Relaxed point defects in TiTeSe3Li3Na (P212121)

Each is one defect in a periodic cell, named by the atoms that it adds and removes. Nearby atoms may have rearranged, and its site needn't be the most stable one. Unless it was free, the lattice is the bulk crystal's, which may come from another functional.

Li in place of one Se atom (Li25Na8Se23Te8Ti8, charge +3), loosely relaxed in r2SCAN+rVV10:
72
Lattice="0 8.5368 -6.9682 0 8.5368 6.9682 15.01 0 0" pbc="T T T"
Se 12.494 8.349 -6.734
Li 2.959 7.588 -6.04
Na 7.6 8.557 -5.233
Ti 1.308 10.797 -4.246
Li 1.149 6.286 -4.147
Li 12.22 8.5 -4.076
Se 14.043 10.731 -3.699
Se 13.718 6.467 -3.579
Te 2.478 8.693 -3.474
Te 9.957 12.629 -3.453
Se 6.273 6.45 -3.319
Se 9.857 8.595 -3.268
Se 6.421 10.641 -3.33
Li 4.995 4.337 -3.096
Li 8.753 6.427 -2.678
Li 5.106 8.615 -2.727
Li 4.837 12.611 -2.688
Ti 8.709 10.548 -2.553
Na 0.023 4.495 -1.742
Na 14.815 8.616 -1.669
Na 14.995 12.835 -1.659
Ti 6.212 6.246 -0.95
Li 6.438 2.292 -0.882
Ti 6.148 14.884 -0.915
Li 9.866 4.28 -0.73
Li 10.114 8.404 -0.655
Li 6.181 10.738 -0.718
Li 9.844 12.826 -0.648
Se 4.978 4.252 -0.393
Se 8.821 2.029 -0.273
Se 8.684 10.586 -0.166
Se 8.433 6.292 -0.101
Se 4.976 12.971 -0.079
Se 8.402 14.915 -0.132
Te 12.481 4.506 0.004
Te 4.916 8.272 0.081
Te 12.45 12.898 0.131
Se 0.991 6.481 0.191
Se 12.551 8.518 0.226
Se 0.965 14.901 0.218
Se 1.128 10.762 0.341
Li 2.29 8.601 0.723
Li 2.582 12.822 0.778
Li 12.981 2.085 0.882
Li 3.467 5.818 0.852
Ti 13.702 6.582 0.943
Li 13.676 10.632 0.987
Ti 13.684 14.979 0.998
Na 7.371 4.138 1.711
Na 7.633 8.472 1.694
Na 7.428 12.771 1.652
Ti 1.186 10.748 2.724
Li 1.098 6.312 2.766
Li 12.25 8.682 2.843
Li 12.526 4.324 2.851
Li 12.581 12.752 2.967
Se 13.67 6.493 3.328
Se 2.401 4.191 3.357
Se 6.431 10.667 3.525
Se 2.431 12.648 3.497
Te 9.964 12.653 3.455
Se 9.85 8.539 3.605
Te 2.422 8.626 3.591
Se 13.982 10.695 3.599
Se 6.175 6.215 3.673
Li 5.173 8.485 3.892
Li 8.676 6.385 4.259
Ti 8.759 10.532 4.299
Li 3.703 10.733 5.03
Na 14.741 8.374 5.27
Li 10.094 8.331 6.205
Te 5.028 8.638 6.771

Li in place of one Se atom (Li25Na8Se23Te8Ti8, charge +2, atomic moments summing to 0.7 μB), loosely relaxed in r2SCAN+rVV10:
72
Lattice="0 8.5368 -6.9682 0 8.5368 6.9682 15.01 0 0" pbc="T T T"
Se 12.618 8.487 -6.755
Li 2.394 8.698 -6.197
Na 7.652 8.377 -5.236
Ti 1.101 10.808 -4.425
Li 1.342 6.473 -4.12
Li 12.319 8.706 -4.133
Se 13.81 6.562 -3.648
Se 6.53 10.506 -3.479
Se 13.903 10.822 -3.522
Te 10.016 12.575 -3.452
Se 2.391 4.185 -3.395
Te 2.546 8.92 -3.39
Se 6.247 6.213 -3.298
Se 9.927 8.484 -3.306
Li 5.172 12.552 -2.949
Li 4.944 4.019 -2.803
Li 5.157 8.453 -2.843
Li 8.744 6.335 -2.688
Ti 8.793 10.455 -2.617
Na 14.863 4.395 -1.78
Na 14.862 8.713 -1.7
Na 14.944 12.871 -1.624
Li 3.19 15.165 -1.308
Ti 6.253 14.785 -0.956
Li 6.318 2.119 -0.898
Ti 6.232 6.195 -0.901
Li 6.201 10.63 -0.887
Li 9.835 4.199 -0.749
Li 10.15 8.315 -0.683
Li 9.9 12.705 -0.663
Li 2.64 4.48 -0.507
Se 4.861 12.902 -0.413
Se 8.778 1.932 -0.268
Se 5.116 4.215 -0.153
Se 8.686 10.513 -0.232
Se 8.496 6.27 -0.116
Se 8.478 14.788 -0.124
Te 4.997 16.896 -0.088
Te 12.389 4.512 0.027
Se 0.951 6.499 -0.023
Te 5.005 8.312 -0.036
Te 12.493 13.025 0.124
Se 1.184 2.353 0.158
Se 12.57 8.573 0.197
Se 1.12 14.999 0.183
Se 1.259 10.816 0.395
Li 2.404 8.535 0.624
Li 13.652 2.2 0.788
Ti 13.69 6.586 0.841
Li 13.751 10.694 0.923
Ti 13.78 15.095 0.944
Li 2.663 12.908 0.961
Na 7.53 4.067 1.637
Na 7.643 8.416 1.695
Na 7.39 12.682 1.682
Li 1.183 6.432 2.452
Li 12.571 4.356 2.801
Li 12.342 8.684 2.811
Ti 1.271 10.747 2.771
Li 12.619 12.855 2.905
Se 13.827 6.511 3.245
Te 10.005 12.576 3.443
Te 2.5 8.533 3.508
Se 6.535 10.569 3.499
Se 14.006 10.711 3.48
Se 6.265 6.282 3.627
Se 9.944 8.472 3.615
Li 5.18 8.56 4.015
Li 8.774 6.337 4.255
Ti 8.814 10.448 4.308
Na 14.88 8.585 5.296
Li 10.206 8.304 6.229

Li in place of one Te atom (Li25Na8Se24Te7Ti8, charge +1), loosely relaxed in r2SCAN+rVV10:
72
Lattice="0 8.5368 -6.9682 0 8.5368 6.9682 15.01 0 0" pbc="T T T"
Se 12.537 8.468 -6.738
Na 7.747 8.408 -5.287
Li 1.322 6.577 -4.358
Ti 1.241 10.743 -4.368
Li 12.381 8.635 -4.113
Se 13.87 6.514 -3.677
Se 6.534 10.551 -3.543
Se 14.027 10.606 -3.458
Se 2.541 12.555 -3.462
Te 10.004 12.618 -3.527
Se 6.195 6.218 -3.394
Li 4.939 8.476 -3.287
Se 9.952 8.51 -3.343
Li 5.045 12.666 -3.013
Li 4.825 4.037 -2.831
Li 8.683 6.391 -2.736
Ti 8.803 10.49 -2.694
Na 0.102 4.339 -1.702
Na -0.001 8.513 -1.668
Na 0.065 12.826 -1.711
Li 3.277 10.863 -1.401
Ti 6.109 6.291 -1.014
Li 6.328 10.629 -0.986
Ti 6.194 14.735 -0.92
Li 6.252 2.125 -0.799
Li 9.876 4.298 -0.707
Li 10.177 8.345 -0.711
Li 9.918 12.741 -0.723
Te 4.768 8.471 -0.394
Se 8.765 2.01 -0.262
Se 8.739 10.518 -0.298
Se 5.001 12.709 -0.338
Se 5.041 4.319 -0.221
Se 8.367 6.382 -0.182
Se 8.462 14.769 -0.153
Te 12.51 4.394 0.051
Te 12.51 12.937 0.066
Se 0.999 15.013 0.069
Te 5.039 16.826 0.13
Se 1.249 2.159 0.201
Se 1.036 6.39 0.207
Se 12.639 8.451 0.176
Se 1.318 10.741 0.281
Li 2.658 4.325 0.729
Li 13.784 10.626 0.814
Li 2.644 13.059 0.758
Li 13.757 2.073 0.872
Ti 13.742 6.486 0.936
Li 2.377 8.428 0.865
Ti 13.739 15.061 0.901
Na 7.435 4.198 1.608
Na 7.37 12.608 1.645
Na 7.462 8.493 1.663
Ti 1.304 10.837 2.697
Li 1.256 6.246 2.812
Li 12.311 8.664 2.767
Li 12.653 4.177 2.877
Li 12.618 12.837 2.882
Se 13.737 6.459 3.321
Se 2.392 12.854 3.341
Se 14.029 10.754 3.387
Te 9.969 12.629 3.457
Se 9.881 8.543 3.588
Te 2.453 8.678 3.622
Se 6.457 10.568 3.567
Se 6.231 6.354 3.664
Li 8.73 6.385 4.243
Li 5.091 8.557 4.252
Ti 8.759 10.505 4.32
Na 14.68 8.578 5.211
Li 10.167 8.341 6.202
Li 2.425 8.539 6.64

Li in place of one Te atom (Li25Na8Se24Te7Ti8, charge +3), loosely relaxed in r2SCAN+rVV10:
72
Lattice="0 8.5368 -6.9682 0 8.5368 6.9682 15.01 0 0" pbc="T T T"
Se 12.464 8.72 -6.808
Te 4.899 8.26 -6.661
Na 7.709 8.382 -5.282
Ti 1.343 11.017 -4.596
Li 1.08 6.374 -4.417
Li 12.135 8.83 -4.224
Se 13.72 6.779 -3.715
Se 14.218 10.838 -3.671
Se 2.365 4.442 -3.625
Te 9.996 12.568 -3.452
Se 6.466 10.401 -3.365
Se 6.27 6.045 -3.312
Li 5.027 8.204 -3.23
Se 9.775 8.399 -3.204
Li 4.756 3.81 -2.864
Li 8.771 6.049 -2.744
Li 4.844 12.547 -2.726
Ti 8.773 10.49 -2.627
Na 14.946 4.629 -1.811
Na 0.133 13.072 -1.753
Li 7.475 8.298 -1.616
Na 14.717 8.795 -1.614
Ti 6.075 5.962 -0.943
Li 6.262 1.919 -0.782
Li 6.132 10.627 -0.803
Li 9.87 4.09 -0.721
Ti 6.109 14.683 -0.745
Li 10.197 8.219 -0.582
Li 9.875 12.647 -0.561
Te 4.837 8.19 -0.34
Se 8.745 1.866 -0.22
Se 4.988 4.026 -0.197
Se 8.343 6.211 -0.153
Se 8.616 10.355 -0.233
Se 4.977 12.699 -0.113
Te 12.42 4.614 0.044
Te 12.496 13.204 -0.044
Se 8.392 14.683 -0.027
Se 1.21 2.509 0.068
Se 0.915 6.699 0.067
Se 0.947 15.298 0.081
Se 12.512 8.715 0.235
Se 1.204 10.951 0.234
Li 2.648 4.754 0.488
Li 13.705 2.29 0.723
Li 2.365 8.72 0.726
Li 2.616 13.157 0.702
Li 13.696 10.881 0.838
Ti 13.663 15.328 0.843
Ti 13.647 6.73 0.904
Na 7.36 4.037 1.718
Na 7.36 12.481 1.74
Na 7.373 8.225 1.841
Li 1.169 6.596 2.638
Ti 1.21 11.02 2.625
Li 12.588 4.424 2.843
Li 12.181 8.888 2.82
Li 12.559 13.053 2.776
Se 2.436 4.365 3.157
Se 13.708 6.647 3.282
Se 13.958 10.974 3.389
Te 10.026 12.359 3.42
Se 9.812 8.324 3.634
Te 2.422 8.879 3.555
Se 6.439 10.396 3.602
Se 6.097 6.2 3.83
Li 5.002 8.446 4.328
Li 8.599 6.249 4.38
Ti 8.736 10.312 4.357
Na 14.601 8.739 5.106
Li 10.116 8.166 6.235
Li 2.419 8.754 6.385

Li in place of one Te atom (Li25Na8Se24Te7Ti8, charge +2, atomic moments summing to 0.7 μB), loosely relaxed in r2SCAN+rVV10:
72
Lattice="0 8.5368 -6.9682 0 8.5368 6.9682 15.01 0 0" pbc="T T T"
Se 12.526 8.464 -6.754
Na 7.8 8.449 -5.315
Li 1.237 6.321 -4.37
Ti 1.201 10.809 -4.437
Li 12.338 8.631 -4.139
Se 13.851 6.522 -3.665
Se 6.555 10.588 -3.54
Se 14.027 10.598 -3.483
Se 2.553 12.535 -3.458
Te 10.012 12.639 -3.511
Se 6.245 6.17 -3.392
Li 5.204 8.458 -3.263
Se 9.95 8.512 -3.328
Li 5.075 12.686 -3
Li 4.863 4.006 -2.828
Li 8.712 6.383 -2.724
Ti 8.823 10.502 -2.679
Na 0.081 4.335 -1.712
Na 0.035 12.846 -1.708
Na 14.836 8.505 -1.604
Li 3.328 10.94 -1.304
Ti 6.123 6.272 -1.022
Li 6.347 10.642 -0.977
Ti 6.188 14.758 -0.895
Li 6.274 2.117 -0.791
Li 9.872 4.298 -0.712
Li 10.155 8.345 -0.702
Li 9.915 12.754 -0.711
Te 4.751 8.478 -0.459
Se 8.78 2.015 -0.256
Se 8.748 10.528 -0.283
Se 5.022 12.721 -0.317
Se 5.056 4.307 -0.22
Se 8.363 6.388 -0.166
Se 8.451 14.78 -0.142
Te 12.491 4.386 0.051
Te 12.505 12.958 0.071
Se 1.002 15.029 0.085
Se 1.236 2.19 0.159
Se 1.013 6.396 0.192
Se 12.585 8.448 0.221
Te 5.026 16.846 0.179
Se 1.293 10.733 0.255
Li 2.681 4.368 0.678
Li 13.717 2.065 0.828
Li 2.375 8.419 0.834
Li 13.742 10.63 0.82
Li 2.668 13.061 0.75
Ti 13.719 6.481 0.949
Ti 13.732 15.076 0.902
Na 7.47 4.197 1.606
Na 7.405 12.6 1.647
Na 7.473 8.505 1.676
Ti 1.289 10.812 2.673
Li 1.247 6.252 2.795
Li 12.286 8.648 2.795
Li 12.633 4.183 2.871
Li 12.609 12.844 2.889
Se 13.741 6.439 3.337
Se 2.426 12.786 3.346
Se 14.028 10.755 3.382
Te 9.979 12.623 3.458
Se 9.873 8.536 3.594
Te 2.454 8.665 3.601
Se 6.469 10.565 3.572
Se 6.219 6.379 3.694
Li 8.719 6.39 4.255
Li 5.089 8.582 4.273
Ti 8.768 10.51 4.327
Na 14.658 8.566 5.185
Li 10.154 8.341 6.193
Li 2.436 8.552 6.523

Li in place of one Ti atom (Li25Na8Se24Te8Ti7, charge -3), loosely relaxed in r2SCAN+rVV10:
72
Lattice="0 8.5368 -6.9682 0 8.5368 6.9682 15.01 0 0" pbc="T T T"
Se 12.619 8.637 -6.815
Li 2.291 8.732 -5.969
Na 7.522 8.393 -5.172
Li 1.217 6.456 -4.272
Li 12.394 8.881 -4.167
Li 1.308 10.882 -4.157
Se 13.674 6.535 -3.747
Te 9.935 12.617 -3.481
Se 6.456 10.537 -3.38
Se 13.799 10.77 -3.419
Te 2.49 8.548 -3.257
Se 9.878 8.534 -3.344
Se 6.324 6.213 -3.246
Li 4.778 4.101 -2.782
Li 5.023 8.406 -2.795
Li 4.692 12.692 -2.766
Li 8.8 6.352 -2.645
Ti 8.736 10.495 -2.62
Na 14.815 8.665 -1.872
Na 0.102 12.9 -1.948
Na 0.252 4.183 -1.664
Ti 6.288 6.192 -0.858
Li 6.221 2.078 -0.81
Li 6.22 10.624 -0.827
Ti 6.237 14.769 -0.845
Li 10.163 8.358 -0.73
Li 9.889 12.754 -0.673
Li 9.95 4.181 -0.597
Se 8.72 1.965 -0.186
Se 5.102 4.262 -0.17
Se 8.722 10.523 -0.22
Se 8.571 6.261 -0.068
Se 5.133 12.798 -0.12
Te 12.54 4.377 0.018
Se 0.889 6.498 0.045
Te 5.117 8.277 0.05
Te 12.476 13.058 -0.048
Se 8.519 14.843 -0.033
Te 4.933 16.841 -0.021
Se 1.334 2.255 0.102
Se 1.238 10.88 0.06
Se 0.96 15.111 0.089
Se 12.509 8.543 0.159
Li 2.366 8.581 0.183
Li 2.591 13.086 0.492
Li 13.763 10.713 0.63
Ti 13.668 6.554 0.845
Ti 13.702 15.171 0.842
Li 2.573 4.22 0.971
Li 14.067 2.172 1.059
Na 7.312 4.157 1.779
Na 7.679 8.383 1.794
Na 7.421 12.665 1.758
Ti 1.311 10.856 2.429
Li 1.234 6.411 2.614
Li 12.665 12.822 2.724
Li 12.635 4.229 2.846
Li 12.422 8.761 2.758
Se 2.465 12.801 3.139
Se 13.711 6.584 3.231
Te 2.553 8.756 3.181
Se 14.047 10.772 3.251
Se 2.463 4.509 3.438
Te 10.04 12.567 3.528
Se 6.52 10.531 3.591
Se 6.315 6.276 3.743
Se 9.964 8.522 3.702
Li 5.045 8.455 4.142
Li 8.772 6.387 4.374
Ti 8.789 10.473 4.394
Na 0.136 8.867 5.309
Li 10.224 8.347 6.354

Li in place of one Ti atom (Li25Na8Se24Te8Ti7, charge -2, atomic moments summing to 0.6 μB), loosely relaxed in r2SCAN+rVV10:
72
Lattice="0 8.5368 -6.9682 0 8.5368 6.9682 15.01 0 0" pbc="T T T"
Se 12.58 8.511 -6.844
Li 2.293 8.793 -6.132
Na 7.57 8.437 -5.189
Li 0.927 10.919 -4.496
Li 1.278 6.584 -4.265
Li 12.356 8.791 -4.195
Se 13.761 6.537 -3.716
Se 2.535 12.59 -3.581
Se 13.69 10.737 -3.493
Te 9.946 12.657 -3.47
Se 6.505 10.583 -3.382
Se 6.266 6.26 -3.264
Se 9.887 8.541 -3.329
Te 2.543 8.992 -3.329
Li 4.8 4.093 -2.797
Li 5.086 8.506 -2.814
Li 4.818 12.638 -2.753
Li 8.757 6.382 -2.663
Ti 8.779 10.517 -2.608
Na 0.126 12.732 -1.915
Na 14.819 8.748 -1.847
Na 0.173 4.266 -1.705
Ti 6.247 6.221 -0.877
Li 6.247 2.105 -0.819
Li 6.253 10.655 -0.817
Ti 6.223 14.794 -0.837
Li 10.204 8.366 -0.712
Li 9.923 12.78 -0.658
Li 9.917 4.232 -0.63
Se 8.739 1.995 -0.21
Se 5.096 4.272 -0.181
Se 8.748 10.542 -0.21
Se 8.525 6.303 -0.089
Se 5.12 12.821 -0.116
Se 1.149 2.23 -0.015
Te 12.505 4.47 0.009
Se 0.98 6.478 0.038
Te 5.055 8.324 0.019
Te 12.531 12.986 -0.007
Se 8.509 14.859 -0.049
Te 4.957 16.877 -0.001
Se 1.028 15.085 0.108
Se 12.569 8.535 0.216
Se 1.263 10.848 0.193
Li 2.352 8.566 0.467
Li 2.612 13.052 0.622
Li 2.647 4.013 0.822
Li 13.793 10.679 0.771
Li 13.82 2.125 0.91
Ti 13.754 6.565 0.867
Ti 13.756 15.12 0.863
Na 7.363 4.188 1.75
Na 7.646 8.413 1.776
Na 7.422 12.707 1.751
Li 1.344 6.208 2.619
Ti 1.325 10.842 2.569
Li 12.613 4.261 2.833
Li 12.44 8.689 2.827
Li 12.677 12.827 2.787
Se 2.438 12.853 3.234
Se 13.83 6.519 3.254
Te 2.524 8.675 3.304
Se 14.046 10.752 3.325
Te 10.03 12.602 3.516
Se 6.522 10.564 3.579
Se 6.27 6.288 3.747
Se 9.95 8.541 3.678
Li 5.071 8.506 4.163
Li 8.742 6.409 4.356
Ti 8.798 10.504 4.371
Na 0.032 8.73 5.285
Li 10.181 8.353 6.316

Ti in place of one Se atom (Li24Na8Se23Te8Ti9, charge +2, atomic moments summing to 1.4 μB), loosely relaxed in r2SCAN+rVV10:
72
Lattice="0 8.5368 -6.9682 0 8.5368 6.9682 15.01 0 0" pbc="T T T"
Se 12.632 8.421 -6.766
Li 2.348 8.685 -6.243
Na 7.661 8.418 -5.232
Ti 1.128 10.821 -4.44
Li 1.437 6.468 -4.093
Li 12.369 8.636 -4.139
Se 13.896 6.513 -3.695
Se 6.502 10.583 -3.467
Se 13.94 10.778 -3.519
Te 9.932 12.709 -3.52
Se 2.397 4.154 -3.373
Te 2.584 8.963 -3.426
Se 6.315 6.291 -3.306
Se 9.947 8.592 -3.317
Li 4.728 12.398 -2.966
Li 4.964 4.117 -2.844
Li 5.187 8.508 -2.841
Li 8.817 6.409 -2.655
Ti 8.778 10.559 -2.648
Na 14.826 4.374 -1.777
Na 14.929 8.664 -1.686
Na 0.146 12.779 -1.65
Ti 3.431 14.95 -1.573
Li 6.304 2.178 -0.897
Ti 6.255 6.269 -0.904
Li 6.215 10.725 -0.887
Ti 6.147 14.769 -0.864
Li 10.184 8.432 -0.696
Li 9.964 12.83 -0.726
Li 9.835 4.229 -0.643
Li 2.619 4.412 -0.544
Se 8.716 10.64 -0.258
Se 4.698 12.875 -0.334
Se 8.753 1.948 -0.242
Se 5.109 4.292 -0.191
Se 8.438 14.824 -0.164
Se 8.507 6.344 -0.075
Te 4.929 16.947 -0.067
Se 1 6.422 0.014
Te 5.019 8.393 -0.035
Te 12.595 12.965 0.043
Se 1.161 2.321 0.147
Te 12.41 4.47 0.079
Se 1.228 14.963 0.095
Se 12.603 8.518 0.202
Se 1.292 10.71 0.425
Li 2.419 8.426 0.694
Li 13.648 2.146 0.804
Ti 13.741 6.542 0.884
Li 13.79 10.625 0.92
Ti 13.875 15.055 0.891
Li 2.569 12.846 1.011
Na 7.385 4.138 1.648
Na 7.667 8.587 1.617
Na 7.532 12.739 1.732
Li 1.292 6.126 2.535
Li 12.326 8.618 2.813
Ti 1.264 10.698 2.81
Li 12.662 12.822 2.817
Li 12.57 4.326 2.88
Se 13.863 6.469 3.276
Se 6.552 10.642 3.503
Se 13.98 10.679 3.484
Te 10.079 12.608 3.531
Te 2.458 8.439 3.55
Se 9.885 8.486 3.613
Se 5.802 6.246 3.714
Li 5.143 8.676 3.994
Li 8.563 6.408 4.211
Ti 8.825 10.492 4.337
Na 14.836 8.546 5.27
Li 10.19 8.295 6.233

Ti in place of one Se atom (Li24Na8Se23Te8Ti9, charge +4, atomic moments summing to 1.8 μB), loosely relaxed in r2SCAN+rVV10:
72
Lattice="0 8.5368 -6.9682 0 8.5368 6.9682 15.01 0 0" pbc="T T T"
Se 12.417 8.52 -6.886
Na 7.694 8.183 -5.29
Li 1.133 6.54 -4.344
Li 12.195 8.871 -4.249
Se 13.693 6.722 -3.721
Se 14.045 10.958 -3.69
Se 2.348 4.515 -3.495
Se 6.235 6.024 -3.359
Te 9.814 12.325 -3.38
Se 9.87 8.262 -3.29
Se 6.297 10.461 -3.324
Li 4.828 3.783 -2.907
Li 4.977 8.172 -2.926
Li 8.719 6.073 -2.687
Ti 4.854 12.482 -2.741
Ti 8.694 10.164 -2.585
Na 14.715 4.614 -1.87
Na 14.689 8.879 -1.752
Na 0.257 12.872 -1.627
Li 7.624 12.463 -1.511
Ti 6.18 5.933 -0.965
Li 6.291 1.847 -0.907
Ti 6.077 14.686 -0.782
Li 9.948 3.962 -0.722
Li 6.035 10.185 -0.677
Li 2.642 4.542 -0.606
Li 10.144 8.043 -0.607
Li 2.326 0.419 -0.296
Se 8.76 1.723 -0.284
Se 5.085 3.949 -0.271
Li 10.072 12.408 -0.256
Se 8.559 10.313 -0.203
Se 5.021 12.533 -0.232
Se 8.446 6.029 -0.122
Te 4.741 7.935 -0.132
Te 12.619 13.064 -0.104
Se 8.398 14.511 -0.136
Se 1.003 2.592 -0.032
Se 1.003 15.268 0.112
Te 4.907 16.768 0.211
Se 0.922 6.426 0.253
Se 12.517 8.629 0.25
Te 12.509 4.445 0.356
Se 1.308 10.897 0.355
Li 13.709 1.885 0.786
Li 2.609 13.187 0.802
Ti 13.713 15.224 0.842
Li 2.343 8.638 0.883
Li 13.785 10.762 0.856
Ti 13.648 6.676 1.004
Na 7.429 3.829 1.53
Ti 0.152 3.981 1.721
Na 7.468 8.134 1.681
Na 7.365 12.489 1.835
Ti 1.228 11.04 2.736
Li 12.557 12.969 2.692
Li 1.358 6.675 2.82
Li 12.198 8.956 2.829
Te 2.51 4.195 3.198
Li 12.453 4.397 3.398
Se 13.898 6.49 3.374
Se 13.936 10.91 3.395
Te 10.035 12.347 3.428
Se 9.869 8.261 3.544
Se 6.489 10.29 3.494
Se 6.167 6.021 3.729
Te 2.469 8.96 3.698
Li 5.033 8.363 4.208
Li 8.708 6.231 4.264
Ti 8.773 10.24 4.287
Na 14.657 8.723 5.154
Li 10.114 8.083 6.153

Ti in place of one Se atom (Li24Na8Se23Te8Ti9, charge +3, atomic moments summing to 2.5 μB), loosely relaxed in r2SCAN+rVV10:
72
Lattice="0 8.5368 -6.9682 0 8.5368 6.9682 15.01 0 0" pbc="T T T"
Se 12.415 8.522 -6.885
Te 4.888 8.246 -6.701
Na 7.691 8.165 -5.272
Li 1.15 6.522 -4.355
Li 12.207 8.914 -4.226
Se 13.716 6.724 -3.713
Se 13.979 10.942 -3.673
Se 2.36 4.494 -3.527
Se 6.248 6.006 -3.362
Te 9.793 12.365 -3.391
Se 9.883 8.246 -3.299
Se 6.362 10.469 -3.331
Li 5.028 8.199 -2.984
Li 4.827 3.789 -2.896
Ti 4.863 12.534 -2.771
Li 8.726 6.076 -2.683
Ti 8.702 10.16 -2.599
Na 14.75 4.584 -1.863
Na 14.71 8.894 -1.747
Na 0.258 12.857 -1.641
Li 7.604 12.463 -1.519
Ti 6.176 5.953 -0.971
Li 6.288 1.837 -0.86
Ti 6.06 14.695 -0.763
Li 9.923 3.965 -0.699
Li 6.056 10.208 -0.737
Li 10.158 8.053 -0.618
Li 2.632 4.477 -0.439
Li 10.08 12.427 -0.435
Se 8.76 1.715 -0.26
Se 5.097 3.964 -0.268
Li 2.32 0.481 -0.24
Te 4.739 7.968 -0.183
Se 8.589 10.322 -0.206
Se 5.033 12.53 -0.227
Se 0.943 2.595 -0.055
Se 8.436 6.052 -0.115
Te 12.616 13.071 -0.082
Se 8.409 14.511 -0.14
Se 1.005 15.273 0.106
Se 0.937 6.433 0.226
Te 12.477 4.447 0.323
Se 12.529 8.616 0.256
Se 1.307 10.882 0.337
Li 13.701 1.897 0.794
Li 13.783 10.76 0.84
Li 2.643 13.172 0.775
Ti 13.72 15.236 0.849
Li 2.34 8.624 0.869
Ti 13.665 6.651 0.994
Na 7.408 3.858 1.563
Ti 0.095 4.021 1.748
Na 7.427 8.177 1.676
Na 7.373 12.474 1.804
Ti 1.234 11.026 2.718
Li 12.556 12.984 2.708
Li 1.465 6.577 2.81
Li 12.169 8.989 2.805
Te 2.463 4.008 3.184
Li 12.423 4.382 3.425
Se 13.971 6.418 3.356
Se 13.935 10.909 3.371
Se 6.483 10.301 3.531
Te 10.037 12.342 3.454
Se 9.863 8.258 3.553
Se 6.126 6.099 3.724
Te 2.464 8.939 3.68
Li 8.653 6.247 4.265
Li 5.016 8.395 4.296
Ti 8.769 10.234 4.312
Na 14.669 8.74 5.155
Li 10.098 8.043 6.172

Ti in place of one Se atom (Li24Na8Se23Te8Ti9, charge +1, atomic moments summing to 2.1 μB), loosely relaxed in r2SCAN+rVV10:
72
Lattice="0 8.5368 -6.9682 0 8.5368 6.9682 15.01 0 0" pbc="T T T"
Se 12.637 8.421 -6.787
Li 2.368 8.691 -6.237
Na 7.638 8.428 -5.258
Ti 1.13 10.835 -4.428
Li 12.382 8.62 -4.162
Li 1.426 6.471 -4.115
Se 13.889 6.499 -3.695
Se 6.507 10.585 -3.473
Se 13.936 10.772 -3.518
Te 9.923 12.739 -3.507
Se 2.402 4.166 -3.38
Te 2.57 8.964 -3.415
Se 6.315 6.292 -3.318
Se 9.952 8.607 -3.326
Li 4.687 12.386 -2.954
Li 4.958 4.117 -2.855
Li 5.176 8.51 -2.872
Li 8.817 6.42 -2.676
Ti 8.777 10.57 -2.648
Na 14.821 4.37 -1.787
Na 14.926 8.645 -1.691
Na 0.234 12.765 -1.636
Ti 3.458 14.942 -1.597
Li 6.294 2.17 -0.902
Ti 6.258 6.274 -0.918
Li 6.208 10.733 -0.896
Ti 6.08 14.761 -0.857
Li 9.839 4.237 -0.654
Li 10.183 8.445 -0.701
Li 9.954 12.867 -0.695
Li 2.616 4.402 -0.553
Se 8.715 10.638 -0.256
Se 4.706 12.806 -0.339
Se 8.752 1.965 -0.249
Se 5.114 4.299 -0.205
Se 8.515 6.356 -0.091
Te 5.01 8.395 -0.059
Se 8.42 14.841 -0.131
Te 4.933 17.001 -0.056
Se 0.997 6.413 0.029
Te 12.624 12.951 0.007
Te 12.41 4.467 0.097
Se 1.236 14.975 0.108
Se 1.164 2.329 0.155
Se 12.599 8.514 0.208
Se 1.299 10.691 0.422
Li 2.414 8.421 0.72
Li 13.658 2.133 0.805
Ti 13.739 6.538 0.896
Li 13.807 10.624 0.914
Ti 13.894 15.052 0.878
Li 2.576 12.842 0.988
Na 7.639 8.565 1.636
Na 7.367 4.191 1.681
Na 7.521 12.753 1.708
Li 1.309 6.083 2.563
Li 12.331 8.633 2.827
Ti 1.28 10.689 2.814
Li 12.664 12.811 2.782
Li 12.573 4.322 2.909
Se 13.861 6.476 3.283
Se 6.549 10.641 3.493
Se 13.979 10.676 3.48
Te 10.075 12.612 3.519
Te 2.471 8.438 3.557
Se 9.874 8.482 3.615
Se 5.825 6.227 3.688
Li 5.159 8.656 4.061
Li 8.521 6.418 4.276
Ti 8.821 10.496 4.33
Na 14.865 8.555 5.269
Li 10.165 8.27 6.253
